Relaxed point defects in MgZnSn2As4 (I-4)

Each is one defect in a periodic cell, named by the atoms that it adds and removes. Nearby atoms may have rearranged, and its site needn't be the most stable one. Unless it was free, the lattice is the bulk crystal's, which may come from another functional.

One As vacancy (As23Mg6Sn12Zn6, charge -2, atomic moments summing to 0.5 μB), relaxed in r2SCAN+rVV10:
47
Lattice="2.9707 -8.912 -5.9249 2.9707 8.912 -5.9249 8.912 -2.9707 5.9249" pbc="T T T"
Zn 5.96 -2.823 -8.854
As 10.429 -1.538 -7.596
As 7.392 -4.326 -7.443
As 4.477 4.376 -7.38
As 4.646 -1.383 -7.324
Mg 8.585 2.5 -6.275
Mg 3.053 -2.934 -5.952
Sn 11.878 -0.08 -5.998
Sn 6.175 0.437 -5.983
Sn 6.036 -5.984 -5.946
Mg 8.962 -2.887 -5.929
Mg 2.941 2.929 -5.848
Sn 5.975 5.911 -5.805
Mg 3.07 8.804 -5.842
As 10.244 1.37 -4.562
As 7.443 -1.389 -4.464
As 7.614 4.28 -4.519
As 7.587 -7.412 -4.445
As 4.448 -4.538 -4.428
As 10.336 -4.462 -4.369
As 13.465 -1.482 -4.416
As 4.335 1.395 -4.322
As 4.571 7.474 -4.229
Zn 2.723 -5.682 -3.186
Zn 8.886 -5.925 -2.981
Sn 5.967 -2.945 -2.978
Zn 8.91 -0.041 -3.02
Sn 11.791 2.881 -3.005
Sn 5.913 2.979 -2.97
Zn 8.894 5.829 -3.019
Sn 11.921 -2.97 -2.892
Zn 2.918 -0.038 -2.929
Sn 5.872 -8.487 -2.685
As 10.358 -7.339 -1.526
As 7.342 -4.65 -1.506
As 4.386 -1.459 -1.51
As 10.309 -1.429 -1.506
As 1.513 1.406 -1.495
As 7.5 1.41 -1.547
As 10.362 4.533 -1.5
Sn 8.872 -3.073 -0.022
Mg 5.981 -0.044 -0.04
Sn 8.899 2.978 0.018
As 10.448 -4.475 1.531
As 7.361 -1.593 1.518
As 10.496 1.599 1.57
Sn 8.913 0 2.956

One As vacancy (As23Mg6Sn12Zn6, charge -4, atomic moments summing to 0.5 μB), loosely relaxed in r2SCAN+rVV10:
47
Lattice="2.9707 -8.912 -5.9249 2.9707 8.912 -5.9249 8.912 -2.9707 5.9249" pbc="T T T"
Mg 6 -0.056 -11.762
Zn 5.907 -2.8 -8.841
Sn 8.826 0.401 -8.552
Zn 5.959 2.682 -8.523
As 10.459 -1.52 -7.586
As 4.496 4.398 -7.457
As 7.336 -4.309 -7.414
As 4.618 -1.328 -7.306
Sn 6.161 0.764 -6.345
Mg 8.577 2.544 -6.238
Sn 5.999 -5.966 -5.861
Mg 8.871 -2.764 -5.917
Sn 5.919 5.96 -5.863
Mg 3.158 -3.003 -5.833
As 7.209 -1.276 -4.601
As 10.223 1.381 -4.538
As 4.321 1.476 -4.458
As 7.551 4.346 -4.521
As 7.586 -7.449 -4.426
As 10.254 -4.436 -4.42
As 13.486 -1.439 -4.351
As 4.366 -4.715 -4.218
As 4.527 7.496 -4.224
Zn 8.82 -0.117 -3.142
Zn 8.941 -5.977 -2.973
Sn 6.105 -3.081 -3.004
Zn 3.065 -0.049 -2.965
Sn 11.806 2.918 -3.007
Sn 5.851 3.006 -2.997
Zn 8.878 5.862 -3.03
Sn 11.894 -2.988 -2.946
As 4.476 -1.535 -1.552
As 10.275 -1.408 -1.574
As 7.468 1.414 -1.611
As 10.446 -7.337 -1.495
As 1.599 1.362 -1.504
As 10.343 4.564 -1.5
As 7.432 -4.776 -1.407
Mg 5.985 -0.056 -0.059
Sn 8.934 -8.973 -0.044
Sn 8.934 -3.091 -0.036
Mg 11.809 0.058 -0.005
Sn 8.829 3.01 -0.022
As 10.511 -4.462 1.541
As 7.403 -1.603 1.497
As 10.441 1.641 1.544
Sn 8.96 -0.033 2.971
